Relaxed structures from a DFT study of the reaction Si-H* + Hf(NMe2)4 → Si-Hf(NMe2)3* + HNMe2 (ligand exchange on a hydrogen-ended surface) on Si0.5Ge0.5(100)-(2×1), with one H on each dimer atom

They can include metastable forms and reference structures, such as a clean host or a free molecule. Learned potentials proposed many of the starting structures, and made any amorphous part.

A slab (Ge28H24Si28), relaxed in r2SCAN+rVV10 with the first 32 atoms held:
80
Lattice="11.0667 0 0 0 11.0667 0 0 0 30" pbc="T T F"
H 3.598 0.842 6.015
H 9.121 0.841 6.005
H 4.704 1.916 6.021
H 10.257 1.954 6.036
H 0.807 3.582 6.037
H 6.372 3.599 6.017
H 1.93 4.685 6.029
H 7.483 4.721 6.046
H 9.133 6.326 6.044
H 3.584 6.371 6
H 4.724 7.489 6.036
H 10.237 7.505 6.044
H 0.831 9.102 6.049
H 6.342 9.119 6.042
H 1.928 10.234 6.017
H 7.467 10.225 6.018
Ge 2.767 0 6.959
Ge 8.3 0 6.959
Si 0 2.767 6.959
Ge 5.533 2.767 6.959
Ge 2.767 5.533 6.959
Si 8.3 5.533 6.959
Si 0 8.3 6.959
Si 5.533 8.3 6.959
Si 1.383 1.383 8.343
Ge 6.917 1.383 8.343
Si 4.15 4.15 8.343
Ge 9.683 4.15 8.343
Si 1.383 6.917 8.343
Si 6.917 6.917 8.343
Ge 4.15 9.683 8.343
Ge 9.683 9.683 8.343
Si 2.725 2.807 9.675
Si 0.05 5.512 9.703
Ge 5.533 5.534 9.721
Ge 2.754 8.278 9.741
Si 8.258 8.303 9.688
Si 5.549 11.047 9.714
Ge 11.064 0.046 9.76
Ge 8.333 2.74 9.786
Ge 4.118 1.384 10.985
Ge 9.665 6.9 10.985
Si 1.367 4.127 11.135
Si 6.934 4.163 11.059
Si 1.395 9.702 11.055
Si 9.715 1.398 11.23
Ge 4.163 6.92 11.221
Ge 6.906 9.666 11.17
Ge 5.536 2.775 12.363
Si 8.28 5.543 12.357
Ge 11.052 8.325 12.361
Si 2.768 11.056 12.355
Si 0.036 2.764 12.581
Ge 2.729 5.492 12.614
Si 5.537 8.306 12.642
Ge 8.34 11.059 12.636
Si 1.459 1.287 13.821
Si 6.99 6.838 13.844
Si 4.081 9.776 13.838
Ge 6.828 1.438 13.932
Ge 4.226 4.076 13.945
Ge 9.631 4.238 13.851
Ge 1.286 6.987 13.924
Si 9.781 9.607 13.911
Si 4.993 0.457 15.11
Ge 3.258 2.179 15.144
Si 6.064 5.076 15.112
Si 10.524 6.051 15.133
Ge 8.799 7.782 15.12
Ge 2.264 8.876 15.122
Si 0.51 10.591 15.07
Ge 7.776 3.324 15.159
H 5.345 0.044 16.501
H 5.72 5.487 16.505
H 10.864 5.654 16.53
H 8.374 8.153 16.549
H 0.165 11.002 16.463
H 2.832 2.521 16.58
H 8.184 2.983 16.602
H 2.662 8.535 16.567

A slab (C8Ge28H48HfN4Si28), relaxed in r2SCAN+rVV10 with the first 32 atoms held:
117
Lattice="11.0667 0 0 0 11.0667 0 0 0 30" pbc="T T F"
H 3.598 0.842 6.015
H 9.121 0.841 6.005
H 4.704 1.916 6.021
H 10.257 1.954 6.036
H 0.807 3.582 6.037
H 6.372 3.599 6.016
H 1.93 4.685 6.029
H 7.483 4.721 6.046
H 9.133 6.326 6.044
H 3.584 6.371 6
H 4.724 7.489 6.036
H 10.237 7.505 6.044
H 0.831 9.102 6.049
H 6.342 9.119 6.042
H 1.928 10.234 6.016
H 7.467 10.225 6.018
Ge 2.767 0 6.959
Ge 8.3 0 6.959
Si 0 2.767 6.959
Ge 5.533 2.767 6.959
Ge 2.767 5.533 6.959
Si 8.3 5.533 6.959
Si 0 8.3 6.959
Si 5.533 8.3 6.959
Si 1.383 1.383 8.343
Ge 6.917 1.383 8.343
Si 4.15 4.15 8.343
Ge 9.683 4.15 8.343
Si 1.383 6.917 8.343
Si 6.917 6.917 8.343
Ge 4.15 9.683 8.343
Ge 9.683 9.683 8.343
Si 2.725 2.809 9.675
Si 0.05 5.513 9.704
Ge 5.532 5.531 9.722
Ge 2.756 8.276 9.739
Si 8.26 8.302 9.689
Si 5.55 11.045 9.713
Ge 11.062 0.046 9.759
Ge 8.331 2.745 9.786
Ge 4.12 1.385 10.982
Ge 9.666 6.898 10.99
Si 1.396 9.698 11.047
Si 1.369 4.132 11.138
Si 6.932 4.163 11.065
Si 9.715 1.405 11.226
Ge 4.158 6.914 11.223
Ge 6.905 9.663 11.168
Si 2.763 11.059 12.342
Ge 5.538 2.768 12.369
Si 8.274 5.548 12.364
Ge 0 8.317 12.36
Si 0.036 2.773 12.58
Ge 2.728 5.49 12.63
Si 5.533 8.299 12.637
Ge 8.339 11.063 12.624
Si 1.46 1.292 13.812
Si 4.074 9.773 13.814
Ge 6.833 1.429 13.94
Ge 9.629 4.244 13.855
Si 6.98 6.84 13.857
Si 9.788 9.617 13.882
Ge 4.23 4.068 13.952
Ge 1.284 6.985 13.953
Si 4.993 0.433 15.099
Ge 3.264 2.163 15.141
Si 6.07 5.059 15.119
Si 10.498 6.066 15.146
Ge 8.793 7.818 15.101
Ge 2.263 8.897 15.12
Si 0.503 10.603 15.058
Ge 7.784 3.317 15.165
H 2.334 4.968 16.462
H 5.726 5.418 16.528
H 8.392 8.255 16.516
H 0.152 11.013 16.451
H 5.328 11.036 16.477
H 2.83 2.494 16.576
H 8.199 2.99 16.611
H 10.794 5.668 16.553
H 2.678 8.607 16.572
H 3.602 6.15 16.829
C 2.756 5.606 17.258
H 5.806 7.764 17.305
H 7.81 6.127 17.442
H 1.978 6.343 17.513
H 6.41 1.658 17.989
H 4.695 2.107 17.953
H 1.564 3.447 18.277
N 3.16 4.832 18.404
C 5.706 7.608 18.393
C 7.603 6.129 18.525
C 5.543 1.921 18.615
H 4.642 7.717 18.637
N 6.199 6.311 18.802
H 7.954 5.175 18.924
H 6.244 8.427 18.891
C 2.027 4.143 18.993
H 8.212 6.932 18.964
H 5.308 1.035 19.225
H 1.245 4.844 19.322
N 5.81 3.083 19.427
Hf 4.904 4.898 19.473
H 7.853 2.655 19.797
H 2.334 3.556 19.865
C 6.918 2.868 20.337
H 6.73 2.021 21.014
H 7.087 3.752 20.962
N 4.49 5.273 21.438
H 5.015 7.305 21.424
H 3.942 3.281 21.824
C 4.618 6.549 22.106
C 3.99 4.25 22.331
H 3.651 6.912 22.487
H 2.981 4.483 22.706
H 5.302 6.489 22.967
H 4.642 4.126 23.21

A slab (C8Ge28H48HfN4Si28), relaxed in r2SCAN+rVV10 with the first 32 atoms held:
117
Lattice="11.0667 0 0 0 11.0667 0 0 0 30" pbc="T T F"
H 3.598 0.842 6.015
H 9.121 0.841 6.005
H 4.704 1.916 6.021
H 10.257 1.954 6.036
H 0.807 3.582 6.037
H 6.372 3.599 6.016
H 1.93 4.685 6.029
H 7.483 4.721 6.046
H 9.133 6.326 6.044
H 3.584 6.371 6
H 4.724 7.489 6.036
H 10.237 7.505 6.044
H 0.831 9.102 6.049
H 6.342 9.119 6.042
H 1.928 10.234 6.016
H 7.467 10.225 6.018
Ge 2.767 0 6.959
Ge 8.3 0 6.959
Si 0 2.767 6.959
Ge 5.533 2.767 6.959
Ge 2.767 5.533 6.959
Si 8.3 5.533 6.959
Si 0 8.3 6.959
Si 5.533 8.3 6.959
Si 1.383 1.383 8.343
Ge 6.917 1.383 8.343
Si 4.15 4.15 8.343
Ge 9.683 4.15 8.343
Si 1.383 6.917 8.343
Si 6.917 6.917 8.343
Ge 4.15 9.683 8.343
Ge 9.683 9.683 8.343
Si 2.727 2.806 9.675
Si 0.052 5.513 9.7
Ge 5.534 5.533 9.721
Ge 2.755 8.277 9.742
Si 8.255 8.305 9.687
Si 5.548 11.047 9.714
Ge 11.064 0.046 9.759
Ge 8.331 2.741 9.787
Ge 4.12 1.384 10.989
Ge 9.664 6.9 10.978
Si 1.371 4.13 11.132
Si 6.931 4.162 11.063
Si 1.397 9.703 11.054
Si 9.712 1.396 11.228
Ge 4.167 6.92 11.223
Ge 6.9 9.666 11.171
Ge 5.535 2.774 12.375
Si 8.282 5.548 12.35
Ge 11.048 8.326 12.353
Si 2.77 11.054 12.357
Si 0.038 2.766 12.568
Ge 2.736 5.492 12.615
Ge 8.332 11.058 12.637
Si 5.537 8.306 12.65
Si 1.455 1.292 13.81
Ge 9.635 4.236 13.834
Si 6.994 6.835 13.846
Ge 6.83 1.438 13.947
Ge 1.287 6.991 13.912
Si 9.772 9.603 13.904
Si 4.077 9.774 13.851
Ge 4.23 4.081 13.959
Si 4.989 0.458 15.122
Ge 3.248 2.178 15.146
Si 6.078 5.078 15.118
Si 10.538 6.039 15.116
Ge 8.81 7.77 15.122
Ge 2.236 8.89 15.115
Si 0.491 10.605 15.053
Ge 7.791 3.331 15.159
H 0.15 11.013 16.45
H 5.333 0.042 16.514
H 5.763 5.497 16.516
H 10.904 5.622 16.5
H 5.013 7.783 16.517
H 2.794 2.507 16.577
H 8.228 3.008 16.599
H 8.405 8.138 16.559
H 2.573 8.571 16.576
H 3.302 6.128 17.415
H 5.915 2.522 17.463
C 5.253 8.004 17.573
H 6.303 8.302 17.611
H 4.68 3.758 17.75
H 4.638 8.87 17.86
C 5.408 3.113 18.245
C 3.624 6.46 18.417
N 5.011 6.867 18.424
H 9.95 6.913 18.354
H 2.952 7.278 18.72
H 9.487 5.271 18.816
H 4.854 2.394 18.871
N 6.337 3.894 19.019
H 8.485 8.809 19.021
H 7.932 2.496 19.068
H 3.458 5.626 19.109
C 9.499 6.31 19.155
N 8.161 6.76 19.46
Hf 6.355 5.849 19.572
C 7.285 3.072 19.745
C 8.124 8.16 19.834
H 10.164 6.379 20.029
H 7.097 8.478 20.064
H 6.781 2.36 20.416
H 7.942 3.694 20.369
H 8.736 8.369 20.724
H 4.359 4.25 21.122
N 5.699 5.824 21.511
C 4.647 4.923 21.935
H 3.745 5.465 22.258
H 6.94 7.336 22.276
C 6.138 6.668 22.598
H 4.968 4.296 22.781
H 5.32 7.292 22.991
H 6.524 6.076 23.443

A slab (C8Ge28H48HfN4Si28), relaxed in r2SCAN+rVV10 with the first 32 atoms held:
117
Lattice="11.0667 0 0 0 11.0667 0 0 0 30" pbc="T T F"
H 3.598 0.842 6.015
H 9.121 0.841 6.006
H 4.704 1.916 6.021
H 10.257 1.954 6.036
H 0.807 3.582 6.037
H 6.372 3.599 6.017
H 1.93 4.685 6.029
H 7.483 4.721 6.046
H 9.133 6.326 6.044
H 3.584 6.371 6
H 4.724 7.488 6.036
H 10.237 7.505 6.044
H 0.831 9.102 6.049
H 6.342 9.119 6.042
H 1.928 10.234 6.017
H 7.467 10.225 6.018
Ge 2.767 0 6.959
Ge 8.3 0 6.959
Si 0 2.767 6.959
Ge 5.533 2.767 6.959
Ge 2.767 5.533 6.959
Si 8.3 5.533 6.959
Si 0 8.3 6.959
Si 5.533 8.3 6.959
Si 1.383 1.383 8.343
Ge 6.917 1.383 8.343
Si 4.15 4.15 8.343
Ge 9.683 4.15 8.343
Si 1.383 6.917 8.343
Si 6.917 6.917 8.343
Ge 4.15 9.683 8.343
Ge 9.683 9.683 8.343
Si 2.726 2.806 9.675
Si 0.051 5.513 9.701
Ge 5.534 5.532 9.722
Ge 2.755 8.276 9.741
Si 8.257 8.304 9.688
Si 5.549 11.047 9.715
Ge 11.063 0.046 9.76
Ge 8.33 2.742 9.787
Ge 4.12 1.385 10.988
Ge 9.664 6.899 10.982
Si 1.371 4.13 11.134
Si 6.931 4.162 11.066
Si 1.397 9.7 11.05
Si 9.711 1.399 11.228
Ge 4.164 6.918 11.224
Ge 6.902 9.665 11.171
Ge 5.533 2.775 12.377
Si 8.281 5.546 12.355
Ge 11.052 8.325 12.354
Si 2.77 11.053 12.35
Si 0.036 2.768 12.571
Ge 2.733 5.491 12.62
Si 5.536 8.304 12.647
Ge 8.333 11.06 12.635
Si 1.454 1.287 13.804
Ge 9.636 4.24 13.844
Si 6.99 6.835 13.847
Si 4.078 9.774 13.841
Ge 6.827 1.436 13.946
Ge 1.286 6.99 13.922
Si 9.776 9.607 13.899
Ge 4.226 4.078 13.965
Si 4.986 0.453 15.12
Ge 3.243 2.17 15.141
Si 6.077 5.074 15.123
Si 10.529 6.05 15.129
Ge 8.803 7.784 15.115
Ge 2.247 8.89 15.115
Si 0.496 10.601 15.054
Ge 7.789 3.326 15.158
H 0.154 11.015 16.449
H 5.328 0.028 16.51
H 5.78 5.485 16.529
H 10.885 5.645 16.521
H 8.385 8.175 16.54
H 2.772 2.491 16.568
H 8.216 2.999 16.599
H 2.612 8.574 16.572
H 5.226 7.877 16.67
H 5.713 2.561 17.321
H 3.452 6.127 17.287
H 4.468 3.71 17.827
C 5.35 8.032 17.758
H 8.391 5.473 17.936
H 6.382 8.337 17.938
H 4.691 8.87 18.032
C 5.211 3.002 18.202
C 3.669 6.412 18.331
H 9.426 6.834 18.386
N 5.04 6.844 18.509
H 2.952 7.197 18.614
H 4.67 2.179 18.697
H 7.686 2.226 18.776
C 8.936 5.929 18.773
H 3.45 5.538 18.962
N 6.149 3.651 19.081
H 9.731 5.224 19.065
C 7.136 2.72 19.591
Hf 6.12 5.603 19.705
N 8.042 6.231 19.873
H 6.675 1.926 20.2
H 7.871 3.237 20.216
H 9.205 7.796 20.686
C 8.74 6.845 20.981
H 4.274 7.522 21.293
H 9.544 6.198 21.363
N 5.314 5.722 21.566
H 8.047 7.045 21.8
C 4.435 6.761 22.059
H 6.192 3.908 22.17
H 3.453 6.358 22.35
C 5.525 4.685 22.555
H 4.582 4.195 22.843
H 4.854 7.258 22.946
H 5.978 5.087 23.473

A slab (C6Ge28H41HfN3Si28), relaxed in r2SCAN+rVV10 with the first 32 atoms held:
107
Lattice="11.0667 0 0 0 11.0667 0 0 0 30" pbc="T T F"
H 3.598 0.842 6.015
H 9.121 0.841 6.005
H 4.704 1.916 6.021
H 10.257 1.954 6.036
H 0.807 3.582 6.037
H 6.372 3.599 6.017
H 1.93 4.685 6.029
H 7.483 4.721 6.046
H 9.133 6.326 6.044
H 3.584 6.371 6
H 4.724 7.489 6.036
H 10.237 7.505 6.044
H 0.831 9.102 6.049
H 6.342 9.119 6.042
H 1.928 10.234 6.017
H 7.467 10.225 6.018
Ge 2.767 0 6.959
Ge 8.3 0 6.959
Si 0 2.767 6.959
Ge 5.533 2.767 6.959
Ge 2.767 5.533 6.959
Si 8.3 5.533 6.959
Si 0 8.3 6.959
Si 5.533 8.3 6.959
Si 1.383 1.383 8.343
Ge 6.917 1.383 8.343
Si 4.15 4.15 8.343
Ge 9.683 4.15 8.343
Si 1.383 6.917 8.343
Si 6.917 6.917 8.343
Ge 4.15 9.683 8.343
Ge 9.683 9.683 8.343
Si 2.719 2.811 9.671
Si 0.051 5.513 9.702
Ge 5.536 5.533 9.725
Ge 2.755 8.279 9.742
Si 8.26 8.298 9.686
Si 5.549 11.046 9.712
Ge 11.064 0.049 9.762
Ge 8.334 2.74 9.787
Ge 4.111 1.385 10.973
Ge 9.667 6.897 10.988
Si 1.366 4.13 11.137
Si 6.944 4.166 11.065
Si 1.394 9.701 11.055
Si 9.718 1.404 11.235
Ge 4.162 6.92 11.225
Ge 6.906 9.661 11.161
Ge 5.526 2.776 12.346
Si 2.769 11.058 12.349
Si 8.3 5.535 12.372
Ge 11.052 8.324 12.361
Si 0.033 2.778 12.592
Ge 2.715 5.504 12.619
Si 5.546 8.302 12.64
Ge 8.342 11.047 12.623
Si 1.457 1.292 13.813
Si 7.01 6.838 13.84
Si 4.081 9.772 13.828
Ge 6.819 1.425 13.895
Ge 4.223 4.083 13.933
Ge 9.669 4.27 13.901
Ge 1.239 6.963 13.939
Si 9.774 9.597 13.911
Si 4.997 0.453 15.095
Ge 3.266 2.176 15.123
Ge 7.769 3.302 15.111
Si 6.082 5.064 15.082
Ge 8.835 7.747 15.127
Ge 2.25 8.873 15.09
Si 0.506 10.593 15.051
Si 10.584 6.008 15.32
H 5.352 0.052 16.491
H 5.791 5.449 16.495
H 8.319 8.187 16.512
H 0.176 10.99 16.457
H 2.849 2.525 16.562
H 8.043 2.917 16.573
H 2.633 8.599 16.553
H 3.648 6.528 16.843
H 2.693 5.046 16.854
H 10.34 2.216 17.548
C 3.133 5.819 17.505
H 9.514 3.733 17.871
Hf 0.329 5.641 17.951
H 3.892 5.323 18.126
H 10.835 8.288 18.249
C 10.265 3.037 18.273
N 2.114 6.472 18.307
H 1.635 1.956 18.444
N 0.468 3.71 18.463
H 3.191 8.251 18.654
H 9.124 8.409 18.653
C 1.473 2.857 19.05
C 10.078 7.982 18.986
H 2.423 3.386 19.133
N 10.008 6.533 19.089
H 9.866 2.633 19.215
C 2.654 7.466 19.202
H 7.993 6.426 19.692
H 1.856 7.936 19.779
H 3.365 7.015 19.909
H 10.348 8.445 19.945
C 8.99 6.092 20.011
H 1.173 2.529 20.055
H 8.98 5.003 20.076
H 9.162 6.49 21.021

A slab (C6Ge28H41HfN3Si28), relaxed in r2SCAN+rVV10 with the first 32 atoms held:
107
Lattice="11.0667 0 0 0 11.0667 0 0 0 30" pbc="T T F"
H 3.598 0.842 6.015
H 9.121 0.841 6.005
H 4.704 1.916 6.021
H 10.257 1.954 6.036
H 0.807 3.582 6.037
H 6.372 3.599 6.017
H 1.93 4.685 6.029
H 7.483 4.721 6.046
H 9.133 6.326 6.044
H 3.584 6.371 6
H 4.724 7.489 6.036
H 10.237 7.505 6.044
H 0.831 9.102 6.049
H 6.342 9.119 6.042
H 1.928 10.234 6.017
H 7.467 10.225 6.018
Ge 2.767 0 6.959
Ge 8.3 0 6.959
Si 0 2.767 6.959
Ge 5.533 2.767 6.959
Ge 2.767 5.533 6.959
Si 8.3 5.533 6.959
Si 0 8.3 6.959
Si 5.533 8.3 6.959
Si 1.383 1.383 8.343
Ge 6.917 1.383 8.343
Si 4.15 4.15 8.343
Ge 9.683 4.15 8.343
Si 1.383 6.917 8.343
Si 6.917 6.917 8.343
Ge 4.15 9.683 8.343
Ge 9.683 9.683 8.343
Si 2.726 2.806 9.676
Si 0.051 5.513 9.706
Ge 5.533 5.533 9.718
Ge 2.748 8.282 9.74
Si 8.258 8.304 9.688
Si 5.551 11.048 9.718
Ge 11.065 0.046 9.759
Ge 8.338 2.734 9.783
Ge 4.115 1.381 10.989
Si 6.936 4.156 11.047
Ge 9.668 6.907 10.988
Si 1.366 4.124 11.138
Si 1.391 9.704 11.059
Si 9.719 1.397 11.232
Ge 4.158 6.92 11.211
Ge 6.913 9.67 11.175
Si 8.281 5.535 12.338
Ge 5.539 2.774 12.358
Ge 11.039 8.345 12.373
Si 2.76 11.059 12.362
Si 0.047 2.751 12.589
Ge 2.726 5.499 12.609
Si 5.527 8.308 12.627
Ge 8.36 11.054 12.649
Si 1.437 1.25 13.847
Ge 9.637 4.236 13.839
Si 6.981 6.834 13.806
Si 4.071 9.769 13.835
Ge 6.838 1.436 13.925
Ge 4.226 4.079 13.935
Ge 1.288 7.006 13.917
Si 9.819 9.645 13.958
Si 5 0.452 15.089
Ge 3.267 2.168 15.115
Ge 7.771 3.337 15.139
Si 6.062 5.088 15.094
Si 10.514 6.07 15.099
Ge 8.783 7.78 15.07
Ge 2.232 8.908 15.125
Si 0.472 10.656 15.249
H 5.337 0.05 16.492
H 5.723 5.509 16.488
H 10.821 5.728 16.518
H 8.312 8.016 16.514
H 2.701 8.468 16.527
H 2.907 2.477 16.576
H 8.185 3.017 16.586
H 10.618 2.79 16.848
H 1.04 3.732 16.939
H 7.76 10.411 17.309
C 0.299 3.198 17.548
H 9.272 9.583 17.659
Hf 0.079 0.376 17.897
C 8.55 10.308 18.066
H 10.847 3.936 18.176
N 9.202 0.505 18.349
H 7.436 1.654 18.328
N 0.908 2.144 18.337
H 2.725 10.834 18.286
H 2.806 9.123 18.692
H 2.705 3.166 18.754
C 8.318 1.47 18.956
H 8.108 9.856 18.966
N 0.923 10.031 19.043
C 2.375 10.081 19.007
H 8.835 2.419 19.103
C 1.888 2.643 19.271
H 0.757 8.016 19.637
H 2.319 1.823 19.848
H 7.959 1.119 19.934
C 0.425 9.018 19.944
H 1.437 3.356 19.975
H 10.402 9.025 19.963
H 2.797 10.342 19.989
H 0.784 9.184 20.969

A slab (C6Ge28H41HfN3Si28), relaxed in r2SCAN+rVV10 with the first 32 atoms held:
107
Lattice="11.0667 0 0 0 11.0667 0 0 0 30" pbc="T T F"
H 3.598 0.842 6.015
H 9.121 0.841 6.005
H 4.704 1.916 6.021
H 10.257 1.954 6.036
H 0.807 3.582 6.037
H 6.372 3.599 6.017
H 1.93 4.685 6.029
H 7.483 4.721 6.046
H 9.133 6.326 6.044
H 3.584 6.371 6
H 4.724 7.489 6.036
H 10.237 7.505 6.044
H 0.831 9.102 6.049
H 6.342 9.119 6.042
H 1.928 10.234 6.017
H 7.467 10.225 6.018
Ge 2.767 0 6.959
Ge 8.3 0 6.959
Si 0 2.767 6.959
Ge 5.533 2.767 6.959
Ge 2.767 5.533 6.959
Si 8.3 5.533 6.959
Si 0 8.3 6.959
Si 5.533 8.3 6.959
Si 1.383 1.383 8.343
Ge 6.917 1.383 8.343
Si 4.15 4.15 8.343
Ge 9.683 4.15 8.343
Si 1.383 6.917 8.343
Si 6.917 6.917 8.343
Ge 4.15 9.683 8.343
Ge 9.683 9.683 8.343
Si 2.722 2.809 9.672
Si 0.053 5.513 9.703
Ge 5.534 5.532 9.725
Ge 2.753 8.277 9.742
Si 8.259 8.3 9.685
Si 5.55 11.047 9.713
Ge 11.064 0.049 9.762
Ge 8.332 2.74 9.787
Ge 4.115 1.386 10.978
Ge 9.668 6.901 10.984
Si 1.371 4.13 11.138
Si 6.939 4.164 11.064
Si 1.394 9.7 11.055
Si 9.718 1.405 11.233
Ge 4.156 6.914 11.226
Ge 6.906 9.661 11.163
Si 2.771 11.055 12.348
Ge 5.528 2.777 12.359
Si 8.298 5.538 12.359
Ge 11.05 8.325 12.363
Si 0.037 2.778 12.588
Ge 2.716 5.5 12.633
Si 5.54 8.297 12.634
Ge 8.342 11.051 12.622
Si 1.459 1.288 13.81
Si 7.002 6.833 13.83
Si 4.08 9.766 13.826
Ge 6.827 1.425 13.906
Ge 9.667 4.274 13.879
Ge 1.23 6.965 13.944
Si 9.771 9.602 13.911
Ge 4.227 4.078 13.957
Si 5.004 0.44 15.095
Ge 3.269 2.155 15.134
Ge 7.795 3.302 15.116
Si 6.098 5.061 15.093
Ge 8.814 7.756 15.115
Ge 2.249 8.87 15.093
Si 0.505 10.595 15.053
Si 10.551 6.016 15.305
H 5.355 0.033 16.49
H 5.815 5.467 16.503
H 3.452 6.136 16.525
H 8.298 8.176 16.507
H 0.173 11.01 16.454
H 2.841 2.457 16.582
H 8.145 2.936 16.566
H 2.64 8.58 16.552
H 2.266 4.839 16.665
C 2.914 5.511 17.253
H 3.65 4.877 17.767
H 0.206 8.496 17.879
Hf 0.202 5.817 17.968
N 2.128 6.31 18.17
H 9.63 9.024 18.245
H 9.475 2.571 18.372
H 3.549 7.853 18.396
H 8.979 4.254 18.513
H 0.838 2.012 18.562
N 11.061 3.943 18.654
C 10.49 8.477 18.653
H 1.977 3.321 18.92
C 9.696 3.512 18.89
N 10.142 7.109 19.009
C 2.924 7.181 19
C 0.962 2.963 19.097
H 10.878 9.035 19.517
H 3.597 6.602 19.648
H 8.172 7.505 19.644
H 2.28 7.791 19.635
H 9.495 3.365 19.962
C 9.102 7.046 20.007
H 0.857 2.757 20.172
H 8.888 6.01 20.273
H 9.394 7.577 20.924

A slab (C6Ge28H41HfN3Si28), relaxed in r2SCAN+rVV10 with the first 32 atoms held:
107
Lattice="11.0667 0 0 0 11.0667 0 0 0 30" pbc="T T F"
H 3.598 0.842 6.015
H 9.121 0.841 6.006
H 4.704 1.916 6.021
H 10.257 1.954 6.036
H 0.807 3.582 6.037
H 6.372 3.599 6.017
H 1.93 4.685 6.029
H 7.483 4.721 6.046
H 9.133 6.326 6.044
H 3.584 6.371 6
H 4.724 7.488 6.036
H 10.237 7.505 6.044
H 0.831 9.102 6.049
H 6.342 9.119 6.042
H 1.928 10.234 6.017
H 7.467 10.225 6.018
Ge 2.767 0 6.959
Ge 8.3 0 6.959
Si 0 2.767 6.959
Ge 5.533 2.767 6.959
Ge 2.767 5.533 6.959
Si 8.3 5.533 6.959
Si 0 8.3 6.959
Si 5.533 8.3 6.959
Si 1.383 1.383 8.343
Ge 6.917 1.383 8.343
Si 4.15 4.15 8.343
Ge 9.683 4.15 8.343
Si 1.383 6.917 8.343
Si 6.917 6.917 8.343
Ge 4.15 9.683 8.343
Ge 9.683 9.683 8.343
Si 2.721 2.812 9.672
Si 0.05 5.512 9.702
Ge 5.532 5.533 9.724
Ge 2.755 8.276 9.741
Si 8.263 8.301 9.687
Si 5.55 11.047 9.712
Ge 11.064 0.044 9.763
Ge 8.332 2.74 9.788
Ge 4.118 1.391 10.974
Ge 9.669 6.899 10.989
Si 1.365 4.129 11.137
Si 6.937 4.165 11.063
Si 1.395 9.695 11.057
Si 9.715 1.4 11.233
Ge 4.158 6.916 11.227
Ge 6.91 9.666 11.162
Si 2.769 11.063 12.338
Ge 5.533 2.776 12.361
Si 8.287 5.543 12.36
Ge 11.063 8.309 12.373
Si 0.027 2.775 12.585
Ge 2.711 5.499 12.627
Si 5.548 8.304 12.63
Ge 8.343 11.051 12.634
Si 1.454 1.289 13.806
Si 7.002 6.845 13.842
Si 4.09 9.78 13.804
Ge 6.829 1.435 13.925
Ge 4.218 4.08 13.941
Ge 9.656 4.276 13.87
Si 9.781 9.59 13.909
Ge 1.245 6.952 13.972
Si 0.52 10.577 15.04
Si 4.994 0.45 15.094
Ge 3.26 2.168 15.123
Ge 7.775 3.335 15.13
Si 6.064 5.081 15.092
Ge 8.834 7.746 15.126
Ge 2.278 8.88 15.078
Si 10.56 5.984 15.318
H 5.331 0.032 16.489
H 5.74 5.483 16.497
H 8.336 8.207 16.51
H 2.717 8.674 16.539
H 0.209 10.945 16.454
H 2.823 2.484 16.562
H 8.118 3.027 16.597
H 0.419 2.745 16.927
H 9.977 1.839 17.034
H 3.323 6.141 17.203
C 10.73 2.368 17.634
H 1.843 7 17.605
Hf 11.021 5.192 17.94
C 2.57 6.269 17.992
H 0.165 1.631 18.277
H 3.65 3.835 18.256
N 1.91 5.022 18.325
N 10.143 3.452 18.402
H 8.41 5.916 18.37
H 8.415 7.636 18.748
H 8.318 2.485 18.827
C 2.798 4.05 18.915
H 3.057 6.729 18.864
H 2.269 3.114 19.101
N 10.259 6.649 19.086
C 8.805 6.664 19.073
C 9.147 2.993 19.339
H 10.525 8.664 19.641
H 8.737 3.833 19.902
H 3.203 4.413 19.87
H 0.84 7.599 19.956
C 10.817 7.654 19.959
H 9.576 2.28 20.056
H 8.388 6.439 20.064
H 10.473 7.523 20.994
